Relaxed structures: Fm-3m Al(111) on Pm-3n V3Ge(110)

10 cells of Al(111) on 2 of V3Ge(110), with [1-21] along [001]; the film is strained by −2.9% and −4.9% in the plane and +3.1% along its normal. The learned potential PET-MAD placed the film on the substrate, for up to three pairs of terminations. DFT then relaxed up to 6 Å on each side of the interface, with the rest of the substrate held and the rest of the film rigid, and the same atoms of each slab alone.

The interface (Al60Ge16V48), relaxed in r2SCAN+rVV10:
124
Lattice="4.7298 0 0 0 13.3779 0 0 0 40.32" pbc="T T F"
Ge 2.365 3.379 7.103
Ge 0.001 6.644 7.1
Ge 2.365 10.068 7.103
Ge 0.001 13.333 7.1
V 4.729 4.091 7.777
V 2.365 5.938 7.782
V 4.729 10.78 7.777
V 2.365 12.627 7.782
V 1.182 1.668 8.654
V 3.55 1.668 8.653
V 1.182 8.357 8.654
V 3.55 8.357 8.653
V 2.365 4.26 9.481
V 0.001 5.767 9.479
V 2.365 10.949 9.481
V 0.001 12.456 9.479
Ge 2.365 0.009 10.311
Ge 0 3.33 10.309
Ge 2.365 6.698 10.311
Ge 0 10.019 10.309
V 0.001 0.84 11.12
V 2.366 2.503 11.119
V 0.001 7.529 11.12
V 2.366 9.192 11.119
V 1.182 5.015 11.964
V 3.551 5.015 11.964
V 1.182 11.704 11.964
V 3.551 11.704 11.964
V 2.365 0.836 12.794
V 0 2.508 12.794
V 2.365 7.525 12.794
V 0 9.197 12.794
Ge 0 0 13.63
Ge 2.365 3.345 13.63
Ge 0 6.689 13.63
Ge 2.365 10.033 13.63
V 0.008 4.18 14.452
V 2.372 5.852 14.453
V 4.72 10.87 14.458
V 2.357 12.541 14.458
V 1.184 1.668 15.274
V 3.548 1.671 15.279
V 1.178 8.367 15.282
V 3.544 8.365 15.275
V 2.398 4.181 16.136
V 0.025 5.852 16.14
V 2.327 10.866 16.142
V 4.698 12.544 16.142
Ge 0.038 3.359 16.927
Ge 2.394 6.675 16.925
Ge 4.684 10.057 16.938
Ge 2.326 13.356 16.933
V 4.691 0.866 17.797
V 2.407 2.473 17.788
V 0.03 7.566 17.788
V 2.316 9.167 17.805
V 3.666 5.065 18.637
V 1.298 4.973 18.657
V 1.054 11.748 18.674
V 3.422 11.671 18.678
V 2.159 0.8 19.374
V 0.254 2.571 19.383
V 2.581 7.47 19.381
V 4.493 9.249 19.39
Al 4.462 0.132 20.308
Al 2.665 3.261 20.286
Al 0.259 6.783 20.272
Al 2.073 9.916 20.311
Al 0.211 4.263 21.285
Al 2.529 5.769 21.26
Al 4.447 10.995 21.29
Al 2.104 12.43 21.258
Al 1.272 1.676 21.747
Al 3.551 8.317 21.75
Al 2.947 4.103 23.312
Al 0.623 5.533 23.659
Al 3.096 12.194 23.746
Al 0.669 0.154 23.842
Al 0.67 8.188 23.794
Al 0.719 10.869 23.804
Al 3.035 1.499 23.866
Al 2.987 6.789 23.919
Al 0.591 2.901 23.972
Al 3.02 9.547 23.961
Al 2.233 0.169 26.252
Al 4.598 1.506 26.252
Al 2.233 2.844 26.252
Al 4.598 4.182 26.252
Al 2.233 5.52 26.252
Al 4.598 6.858 26.252
Al 2.233 8.195 26.252
Al 4.598 9.533 26.252
Al 2.233 10.871 26.252
Al 4.598 12.209 26.252
Al 3.81 0.169 28.62
Al 1.445 1.506 28.62
Al 3.81 2.844 28.62
Al 1.445 4.182 28.62
Al 3.81 5.52 28.62
Al 1.445 6.858 28.62
Al 3.81 8.195 28.62
Al 1.445 9.533 28.62
Al 3.81 10.871 28.62
Al 1.445 12.209 28.62
Al 0.657 0.163 30.984
Al 3.022 1.501 30.984
Al 0.657 2.839 30.984
Al 3.022 4.177 30.984
Al 0.657 5.514 30.984
Al 3.022 6.852 30.984
Al 0.657 8.19 30.984
Al 3.022 9.528 30.984
Al 0.657 10.866 30.984
Al 3.022 12.203 30.984
Al 2.234 0.167 33.348
Al 4.599 1.505 33.348
Al 2.234 2.843 33.348
Al 4.599 4.181 33.348
Al 2.234 5.518 33.348
Al 4.599 6.856 33.348
Al 2.234 8.194 33.348
Al 4.599 9.532 33.348
Al 2.234 10.87 33.348
Al 4.599 12.207 33.348

The strained slab of Fm-3m Al(111) alone (Al60), relaxed in r2SCAN+rVV10:
60
Lattice="4.7298 0 0 0 13.3779 0 0 0 25.6" pbc="T T F"
Al 3.771 0.181 6.882
Al 1.406 1.519 6.883
Al 3.77 2.857 6.884
Al 1.406 4.194 6.883
Al 3.77 5.532 6.88
Al 1.404 6.87 6.882
Al 3.769 8.207 6.882
Al 1.404 9.545 6.884
Al 3.769 10.884 6.883
Al 1.406 12.221 6.885
Al 0.618 0.18 9.256
Al 2.984 1.517 9.255
Al 0.619 2.856 9.257
Al 2.984 4.192 9.256
Al 0.619 5.531 9.255
Al 2.984 6.869 9.255
Al 0.619 8.205 9.256
Al 2.983 9.544 9.257
Al 0.619 10.882 9.257
Al 2.981 12.22 9.255
Al 2.181 0.182 11.624
Al 4.546 1.52 11.624
Al 2.181 2.858 11.624
Al 4.546 4.196 11.624
Al 2.181 5.533 11.624
Al 4.546 6.871 11.624
Al 2.181 8.209 11.624
Al 4.546 9.547 11.624
Al 2.181 10.884 11.624
Al 4.546 12.222 11.624
Al 3.758 0.182 13.991
Al 1.393 1.52 13.991
Al 3.758 2.858 13.991
Al 1.393 4.196 13.991
Al 3.758 5.533 13.991
Al 1.393 6.871 13.991
Al 3.758 8.209 13.991
Al 1.393 9.547 13.991
Al 3.758 10.884 13.991
Al 1.393 12.222 13.991
Al 0.606 0.177 16.355
Al 2.971 1.514 16.355
Al 0.606 2.852 16.355
Al 2.971 4.19 16.355
Al 0.606 5.528 16.355
Al 2.971 6.866 16.355
Al 0.606 8.204 16.355
Al 2.971 9.541 16.355
Al 0.606 10.879 16.355
Al 2.971 12.217 16.355
Al 2.183 0.181 18.72
Al 4.548 1.519 18.72
Al 2.183 2.856 18.72
Al 4.548 4.194 18.72
Al 2.183 5.532 18.72
Al 4.548 6.87 18.72
Al 2.183 8.207 18.72
Al 4.548 9.545 18.72
Al 2.183 10.883 18.72
Al 4.548 12.221 18.72

The interface (Al60Ge16V48), relaxed in r2SCAN+rVV10:
124
Lattice="4.7298 0 0 0 13.3779 0 0 0 40.32" pbc="T T F"
Ge 0.001 6.681 6.964
Ge 0.001 13.369 6.964
V 2.366 6.06 7.726
V 2.366 12.749 7.726
V 0.002 4.163 7.769
V 0.002 10.852 7.769
V 1.167 1.654 8.616
V 3.561 1.657 8.61
V 1.167 8.343 8.616
V 3.561 8.346 8.61
V 2.363 4.243 9.212
V 2.363 10.932 9.212
V 4.729 5.768 9.353
V 4.729 12.457 9.353
Ge 4.728 3.354 10.24
Ge 2.365 6.678 10.247
Ge 4.728 10.043 10.24
Ge 2.365 13.367 10.247
V 0 0.855 11.017
V 2.364 2.538 10.987
V 0 7.543 11.017
V 2.364 9.227 10.987
V 1.181 5.018 11.879
V 3.551 5.018 11.879
V 1.181 11.707 11.879
V 3.551 11.707 11.879
V 2.365 0.836 12.694
V 0 2.508 12.694
V 2.365 7.525 12.694
V 0 9.197 12.694
Ge 0 0 13.53
Ge 2.365 3.345 13.53
Ge 0 6.689 13.53
Ge 2.365 10.033 13.53
V 0 4.181 14.366
V 2.365 5.853 14.366
V 0 10.87 14.366
V 2.365 12.542 14.366
V 1.184 1.675 15.185
V 3.552 1.677 15.185
V 1.178 8.368 15.191
V 3.552 8.37 15.193
V 2.372 4.217 16.048
V 0.004 5.849 16.061
V 2.363 10.886 16.051
V 0.002 12.527 16.062
Ge 2.369 13.376 16.847
Ge 0.009 3.352 16.852
Ge 2.368 6.703 16.867
Ge 4.726 10.037 16.875
V 2.374 2.462 17.624
V 0.008 0.877 17.693
V 4.728 7.567 17.741
V 2.357 9.162 17.695
V 1.185 5.03 18.512
V 3.566 5.033 18.507
V 1.176 11.728 18.511
V 3.547 11.728 18.522
V 2.373 0.841 19.351
V 0.018 2.538 19.37
V 2.372 7.534 19.398
V 4.708 9.202 19.408
Ge 2.386 3.331 19.951
Ge 2.365 10.052 20.032
Al 0.007 0.017 20.12
Al 0.037 6.678 20.157
Al 2.365 5.689 21.188
Al 4.641 11.018 21.205
Al 0.014 4.261 21.315
Al 2.34 12.491 21.255
Al 1.214 1.729 21.708
Al 3.575 1.729 21.712
Al 3.447 8.107 21.837
Al 1.087 8.685 21.809
Al 0.068 13.008 23.17
Al 2.441 3.76 23.263
Al 0.091 4.986 24.014
Al 2.458 6.339 24.006
Al 0.086 10.43 23.989
Al 2.45 11.766 23.961
Al 2.443 1.012 24.106
Al 0.081 2.353 24.12
Al 0.092 7.671 24.11
Al 2.45 9.09 24.105
Al 4.045 1.016 26.431
Al 1.681 2.354 26.431
Al 4.045 3.692 26.431
Al 1.681 5.029 26.431
Al 4.045 6.367 26.431
Al 1.681 7.705 26.431
Al 4.045 9.043 26.431
Al 1.681 10.38 26.431
Al 4.045 11.718 26.431
Al 1.681 13.056 26.431
Al 0.892 1.016 28.799
Al 3.257 2.354 28.799
Al 0.892 3.692 28.799
Al 3.257 5.029 28.799
Al 0.892 6.367 28.799
Al 3.257 7.705 28.799
Al 0.892 9.043 28.799
Al 3.257 10.38 28.799
Al 0.892 11.718 28.799
Al 3.257 13.056 28.799
Al 2.47 1.011 31.163
Al 0.105 2.348 31.163
Al 2.47 3.686 31.163
Al 0.105 5.024 31.163
Al 2.47 6.362 31.163
Al 0.105 7.699 31.163
Al 2.47 9.037 31.163
Al 0.105 10.375 31.163
Al 2.47 11.713 31.163
Al 0.105 13.051 31.163
Al 4.047 1.015 33.527
Al 1.682 2.352 33.527
Al 4.047 3.69 33.527
Al 1.682 5.028 33.527
Al 4.047 6.366 33.527
Al 1.682 7.704 33.527
Al 4.047 9.041 33.527
Al 1.682 10.379 33.527
Al 4.047 11.717 33.527
Al 1.682 13.055 33.527
